Relaxed structures from a DFT study of As on Ga's site next to O on As's site in GaAs (F-43m)

They can include metastable forms, forms that only their symmetry keeps from distorting, and reference structures, such as a clean host or a free molecule. Many lattices were held, and may come from another functional. Learned potentials proposed many of the starting structures, and made any amorphous part.

A supercell with the defect (108 As, 107 Ga and 1 O atoms, charge +1), relaxed in r2SCAN:
216
Lattice="0 0 -17.0037 17.0042 0 0 0 -17.0043 0" pbc="T T T"
Ga 11.322 -16.999 -16.999
Ga 11.322 -11.322 -16.995
Ga 17 -11.322 -16.999
Ga 14.112 -14.112 -16.921
As 1.422 -4.142 -15.717
As 4.142 -1.421 -15.717
As 7.076 -15.593 -15.592
As 12.7 -15.56 -15.56
As 4.22 -12.791 -15.599
As 9.898 -12.742 -15.587
As 15.56 -12.7 -15.56
As 1.416 -9.914 -15.588
As 7.069 -9.921 -15.596
As 12.742 -9.898 -15.587
As 4.243 -7.075 -15.6
As 9.921 -7.069 -15.596
As 15.593 -7.077 -15.592
As 7.075 -4.243 -15.6
As 12.791 -4.22 -15.599
As 9.914 -1.416 -15.588
As 1.31 -15.546 -15.545
As 15.545 -1.31 -15.544
Ga 5.659 -14.178 -14.177
Ga 2.825 -11.344 -14.182
Ga 8.483 -11.326 -14.167
Ga 0.002 -8.49 -14.172
Ga 5.657 -8.498 -14.177
Ga 11.326 -8.483 -14.167
Ga 8.497 -5.657 -14.177
Ga 14.178 -5.659 -14.177
Ga 2.829 -5.6 -14.241
Ga 0.024 -2.797 -14.209
Ga 5.6 -2.829 -14.241
Ga 11.344 -2.825 -14.181
Ga 2.797 -0.024 -14.209
Ga 8.49 -0.002 -14.172
Ga 14.113 -16.92 -14.111
Ga 11.293 -14.143 -14.142
Ga 16.92 -14.113 -14.111
Ga 14.143 -11.293 -14.142
As 4.22 -15.599 -12.79
As 7.071 -12.756 -12.755
As 4.244 -9.925 -12.765
As 9.913 -9.913 -12.755
As 7.084 -7.084 -12.765
As 12.756 -7.071 -12.755
As 1.424 -7.042 -12.797
As 4.24 -4.239 -12.773
As 9.925 -4.244 -12.765
As 15.599 -4.22 -12.79
As 1.411 -1.411 -12.751
As 7.042 -1.424 -12.797
As 9.897 -15.588 -12.741
As 15.559 -15.559 -12.698
As 1.411 -12.744 -12.744
As 12.739 -12.739 -12.739
As 15.587 -9.897 -12.741
As 12.744 -1.411 -12.744
Ga 2.829 -8.491 -11.363
Ga 5.666 -5.666 -11.356
Ga 0.006 -5.65 -11.358
Ga 8.491 -2.829 -11.363
Ga 5.65 -0.006 -11.358
Ga 11.323 -16.995 -11.322
Ga 17 -17 -11.322
Ga 2.825 -14.182 -11.343
Ga 8.483 -14.168 -11.325
Ga 14.142 -14.142 -11.291
Ga 5.658 -11.338 -11.337
Ga 11.323 -11.323 -11.323
Ga 16.995 -11.323 -11.322
Ga 8.498 -8.498 -11.338
Ga 14.168 -8.483 -11.325
Ga 11.338 -5.658 -11.337
Ga 2.834 -2.833 -11.338
Ga 14.182 -2.825 -11.343
As 1.416 -15.588 -9.914
As 7.068 -15.596 -9.92
As 12.741 -15.587 -9.896
As 4.244 -12.766 -9.924
As 9.913 -12.755 -9.913
As 15.587 -12.741 -9.896
As 1.422 -9.916 -9.916
As 7.084 -9.924 -9.924
As 12.755 -9.913 -9.913
As 4.254 -7.092 -9.937
As 9.924 -7.084 -9.924
As 15.596 -7.068 -9.92
As 7.092 -4.254 -9.937
As 1.418 -4.25 -9.924
As 12.766 -4.244 -9.924
As 4.25 -1.418 -9.924
As 9.915 -1.422 -9.916
As 15.588 -1.416 -9.914
Ga 0.002 -14.173 -8.489
Ga 5.656 -14.178 -8.496
Ga 11.325 -14.168 -8.482
Ga 2.829 -11.364 -8.49
Ga 8.498 -11.339 -8.498
Ga 14.168 -11.325 -8.482
Ga 0.003 -8.499 -8.498
Ga 5.669 -8.512 -8.511
Ga 11.339 -8.498 -8.497
Ga 2.838 -5.683 -8.523
Ga 8.512 -5.668 -8.511
Ga 14.178 -5.656 -8.495
Ga 0.01 -2.832 -8.5
Ga 5.683 -2.838 -8.523
Ga 11.364 -2.829 -8.49
Ga 2.832 -0.01 -8.5
Ga 8.499 -0.003 -8.498
Ga 14.173 -0.002 -8.489
As 4.242 -15.601 -7.074
As 9.92 -15.596 -7.068
As 15.592 -15.593 -7.077
As 7.083 -12.765 -7.084
As 12.755 -12.755 -7.072
As 4.254 -9.937 -7.092
As 9.924 -9.924 -7.084
As 15.596 -9.92 -7.068
As 1.426 -7.085 -7.085
As 7.098 -7.098 -7.098
As 12.765 -7.083 -7.084
As 4.279 -4.279 -7.124
As 9.937 -4.254 -7.092
As 15.601 -4.242 -7.074
As 1.424 -1.424 -7.079
As 7.085 -1.426 -7.085
As 1.424 -12.797 -7.043
As 12.797 -1.424 -7.043
Ga 8.496 -14.178 -5.656
Ga 14.177 -14.177 -5.659
Ga 5.666 -11.357 -5.665
Ga 11.337 -11.337 -5.657
Ga 2.838 -8.523 -5.682
Ga 8.512 -8.512 -5.668
Ga 14.178 -8.496 -5.656
Ga 0.007 -5.669 -5.668
Ga 5.687 -5.687 -5.686
Ga 11.357 -5.666 -5.665
Ga 2.873 -2.872 -5.716
Ga 8.523 -2.838 -5.681
Ga 0.004 -0.004 -5.659
Ga 5.669 -0.007 -5.668
Ga 2.829 -14.241 -5.599
Ga 0.005 -11.358 -5.65
Ga 14.242 -2.829 -5.599
Ga 11.358 -0.005 -5.65
As 1.418 -9.924 -4.25
As 7.091 -9.937 -4.254
As 4.279 -7.124 -4.278
As 9.937 -7.091 -4.254
As 1.482 -4.277 -4.276
As 7.124 -4.279 -4.278
As 4.277 -1.481 -4.276
As 7.073 -15.6 -4.242
As 12.79 -15.599 -4.221
As 4.239 -12.773 -4.239
As 9.923 -12.765 -4.244
As 15.599 -12.79 -4.221
As 12.765 -9.923 -4.244
As 15.6 -7.073 -4.242
As 12.773 -4.239 -4.239
As 9.924 -1.418 -4.25
As 1.423 -15.716 -4.142
As 15.717 -1.423 -4.141
Ga 2.873 -5.715 -2.87
Ga 5.715 -2.873 -2.87
Ga 0.024 -14.209 -2.797
Ga 5.598 -14.242 -2.828
Ga 11.343 -14.181 -2.825
Ga 8.49 -11.363 -2.828
Ga 2.833 -11.339 -2.833
Ga 14.181 -11.343 -2.825
Ga 0.009 -8.501 -2.832
Ga 5.682 -8.523 -2.837
Ga 11.363 -8.49 -2.828
Ga 8.523 -5.682 -2.837
Ga 14.242 -5.598 -2.827
Ga 0.327 -2.759 -2.759
Ga 11.339 -2.833 -2.833
Ga 2.759 -0.327 -2.76
Ga 8.501 -0.009 -2.832
Ga 14.209 -0.023 -2.797
O 1.842 -1.843 -1.841
As 4.278 -4.278 -1.479
As 4.14 -15.718 -1.422
As 9.914 -15.588 -1.417
As 1.41 -12.751 -1.411
As 7.042 -12.797 -1.424
As 12.743 -12.743 -1.411
As 4.25 -9.924 -1.418
As 9.915 -9.915 -1.421
As 15.588 -9.914 -1.417
As 1.425 -7.08 -1.425
As 7.086 -7.086 -1.426
As 12.797 -7.042 -1.424
As 9.924 -4.25 -1.418
As 15.718 -4.141 -1.421
As 7.08 -1.425 -1.425
As 12.751 -1.409 -1.411
As 15.546 -15.545 -1.311
Ga 2.76 -2.76 -0.325
Ga 2.796 -14.21 -0.024
Ga 8.49 -14.173 -0.001
Ga 5.65 -11.359 -0.004
Ga 2.833 -8.501 -0.009
Ga 8.499 -8.499 -0.002
Ga 14.173 -8.49 -0.001
Ga 0.004 -5.661 -0.004
Ga 5.67 -5.67 -0.006
Ga 11.359 -5.65 -0.004
Ga 8.501 -2.833 -0.009
Ga 14.21 -2.796 -0.023
As 0.046 -0.046 -0.045
Ga 5.661 -0.004 -0.005

A supercell with the defect (107 As, 108 Ga and 1 O atoms, charge +1), relaxed in r2SCAN:
216
Lattice="0 0 -17.0037 17.0042 0 0 0 -17.0043 0" pbc="T T T"
Ga 5.699 -16.981 -16.98
Ga 11.333 -17.002 -17.001
Ga 8.511 -14.163 -17.002
Ga 14.232 -14.228 -17.002
Ga 2.859 -14.139 -16.979
Ga 5.676 -11.327 -17.002
Ga 2.837 -8.506 -17.001
Ga 0.027 -5.672 -17.001
Ga 5.611 -5.607 -17.002
Ga 14.167 -2.809 -17.001
As 1.417 -4.142 -15.679
As 15.697 -1.417 -15.68
As 1.462 -15.595 -15.594
As 7.106 -15.57 -15.57
As 12.766 -15.594 -15.594
As 9.928 -12.75 -15.586
As 15.597 -12.76 -15.592
As 4.268 -12.732 -15.57
As 1.418 -9.918 -15.586
As 7.088 -9.909 -15.586
As 12.759 -9.917 -15.589
As 4.244 -7.072 -15.594
As 9.921 -7.079 -15.589
As 15.594 -7.075 -15.589
As 7.079 -4.241 -15.592
As 12.763 -4.245 -15.589
As 4.244 -1.372 -15.594
As 9.921 -1.416 -15.586
Ga 0.002 -14.184 -14.184
Ga 5.679 -14.16 -14.159
Ga 11.347 -14.171 -14.17
Ga 2.836 -11.327 -14.162
Ga 8.508 -11.331 -14.169
Ga 14.174 -11.34 -14.174
Ga 0.005 -8.496 -14.171
Ga 5.668 -8.492 -14.17
Ga 11.337 -8.502 -14.173
Ga 8.498 -5.664 -14.174
Ga 14.174 -5.665 -14.168
Ga 2.836 -5.607 -14.227
Ga 0 -2.835 -14.173
Ga 5.655 -2.832 -14.183
Ga 11.343 -2.829 -14.171
Ga 8.511 0.001 -14.162
Ga 14.233 0.001 -14.228
Ga 2.858 -16.98 -14.139
As 9.928 -15.586 -12.751
As 15.597 -15.592 -12.76
As 1.421 -12.761 -12.761
As 12.758 -12.753 -12.753
As 4.252 -9.909 -12.75
As 9.922 -9.916 -12.753
As 15.592 -9.92 -12.758
As 7.085 -7.08 -12.753
As 12.754 -7.084 -12.757
As 1.423 -7.048 -12.788
As 4.246 -4.241 -12.759
As 9.919 -4.246 -12.758
As 15.59 -4.248 -12.755
As 1.421 -1.413 -12.757
As 7.077 -1.413 -12.761
As 12.791 -1.41 -12.789
As 4.268 -15.57 -12.732
As 7.092 -12.746 -12.746
Ga 2.836 -14.163 -11.327
Ga 8.508 -14.169 -11.33
Ga 14.174 -14.174 -11.34
Ga 0.003 -11.342 -11.341
Ga 5.669 -11.331 -11.33
Ga 11.338 -11.337 -11.336
Ga 2.833 -8.482 -11.348
Ga 8.502 -8.501 -11.336
Ga 14.17 -8.506 -11.342
Ga 0.004 -5.667 -11.343
Ga 5.664 -5.664 -11.34
Ga 11.332 -5.669 -11.342
Ga 2.833 -2.827 -11.336
Ga 8.497 -2.832 -11.341
Ga 14.172 -2.831 -11.343
Ga 0.007 -0.001 -11.336
Ga 5.676 0.001 -11.327
Ga 11.356 -0.002 -11.349
As 1.418 -15.586 -9.918
As 7.087 -15.586 -9.91
As 12.758 -15.589 -9.918
As 4.252 -12.75 -9.91
As 9.922 -12.752 -9.916
As 15.591 -12.757 -9.92
As 1.422 -9.923 -9.923
As 7.085 -9.916 -9.916
As 12.754 -9.92 -9.921
As 4.249 -7.079 -9.917
As 9.918 -7.084 -9.921
As 15.589 -7.088 -9.928
As 1.417 -4.25 -9.922
As 7.08 -4.246 -9.92
As 12.75 -4.249 -9.928
As 4.252 -1.416 -9.917
As 9.914 -1.412 -9.924
As 15.588 -1.416 -9.922
Ga 2.837 -17.002 -8.505
Ga 0.005 -14.171 -8.496
Ga 5.668 -14.171 -8.491
Ga 11.337 -14.173 -8.502
Ga 2.833 -11.349 -8.481
Ga 8.502 -11.337 -8.5
Ga 14.17 -11.342 -8.506
Ga 5.665 -8.502 -8.501
Ga 11.332 -8.506 -8.506
Ga 16.999 -8.513 -8.513
Ga 2.834 -5.66 -8.5
Ga 8.496 -5.669 -8.506
Ga 14.16 -5.678 -8.517
Ga 5.667 -2.829 -8.495
Ga 11.325 -2.84 -8.513
Ga 17.003 -2.836 -8.512
Ga 8.489 -0.002 -8.482
Ga 14.178 0 -8.501
As 4.244 -15.594 -7.072
As 9.92 -15.589 -7.08
As 15.593 -15.589 -7.076
As 7.085 -12.753 -7.08
As 12.754 -12.757 -7.085
As 4.249 -9.917 -7.079
As 9.917 -9.92 -7.084
As 15.588 -9.928 -7.088
As 1.42 -7.096 -7.096
As 7.081 -7.084 -7.084
As 12.749 -7.089 -7.089
As 15.58 -4.258 -7.101
As 4.249 -4.245 -7.075
As 9.91 -4.249 -7.088
As 1.415 -1.418 -7.093
As 12.741 -1.412 -7.097
As 1.423 -12.788 -7.048
As 7.049 -1.41 -7.047
Ga 0.025 -17 -5.672
Ga 8.498 -14.174 -5.664
Ga 14.174 -14.168 -5.665
Ga 0.003 -11.343 -5.667
Ga 5.664 -11.34 -5.664
Ga 11.332 -11.342 -5.668
Ga 2.833 -8.501 -5.659
Ga 8.496 -8.506 -5.668
Ga 14.16 -8.518 -5.678
Ga 5.67 -5.665 -5.664
Ga 11.321 -5.678 -5.678
Ga 16.974 -5.706 -5.706
Ga 14.131 -2.864 -5.707
Ga 2.837 -2.809 -5.671
Ga 8.495 -2.831 -5.667
Ga 11.337 0 -5.66
Ga 2.836 -14.228 -5.606
Ga 5.61 0.001 -5.605
As 15.58 -7.101 -4.258
As 1.436 -4.29 -4.289
As 12.737 -4.258 -4.258
As 9.916 -1.416 -4.25
As 15.548 -1.396 -4.291
As 7.078 -15.592 -4.241
As 12.762 -15.589 -4.246
As 4.246 -12.76 -4.241
As 9.918 -12.757 -4.247
As 15.59 -12.755 -4.248
As 1.418 -9.922 -4.25
As 7.08 -9.92 -4.247
As 12.75 -9.928 -4.25
As 4.249 -7.075 -4.245
As 9.91 -7.088 -4.25
As 7.083 -4.248 -4.248
As 1.418 -15.679 -4.143
As 4.158 -1.417 -4.141
Ga 16.732 -3.104 -3.106
Ga 14.132 -5.706 -2.864
Ga 14.166 -17 -2.809
Ga -0.001 -14.174 -2.835
Ga 5.654 -14.184 -2.832
Ga 11.342 -14.171 -2.829
Ga 2.833 -11.337 -2.826
Ga 8.497 -11.342 -2.831
Ga 14.171 -11.343 -2.831
Ga 5.667 -8.496 -2.829
Ga 11.326 -8.513 -2.84
Ga 17.002 -8.512 -2.836
Ga 2.837 -5.672 -2.807
Ga 8.495 -5.667 -2.83
Ga 5.666 -2.835 -2.834
Ga 11.327 -2.836 -2.836
Ga 8.502 -0.001 -2.827
Ga 2.721 -0.113 -2.55
As 15.695 -15.679 -1.416
As 4.244 -15.595 -1.372
As 9.92 -15.586 -1.417
As 1.421 -12.758 -1.414
As 7.077 -12.761 -1.413
As 12.79 -12.788 -1.411
As 4.252 -9.918 -1.416
As 9.915 -9.923 -1.412
As 15.588 -9.922 -1.417
As 1.416 -7.093 -1.418
As 12.743 -7.096 -1.414
As 7.05 -7.048 -1.411
As 15.549 -4.29 -1.398
As 9.916 -4.25 -1.417
As 4.159 -4.142 -1.417
As 7.081 -1.413 -1.413
As 12.746 -1.418 -1.419
O 1.699 -1.137 -1.135
Ga 2.722 -2.552 -0.112
Ga 0.284 -0.113 -0.113
Ga 0.008 -11.337 -0.001
Ga 11.357 -11.349 -0.002
Ga 8.49 -8.482 -0.001
Ga 14.179 -8.501 -0.001
Ga 11.338 -5.66 -0.001
Ga 8.502 -2.827 -0.001
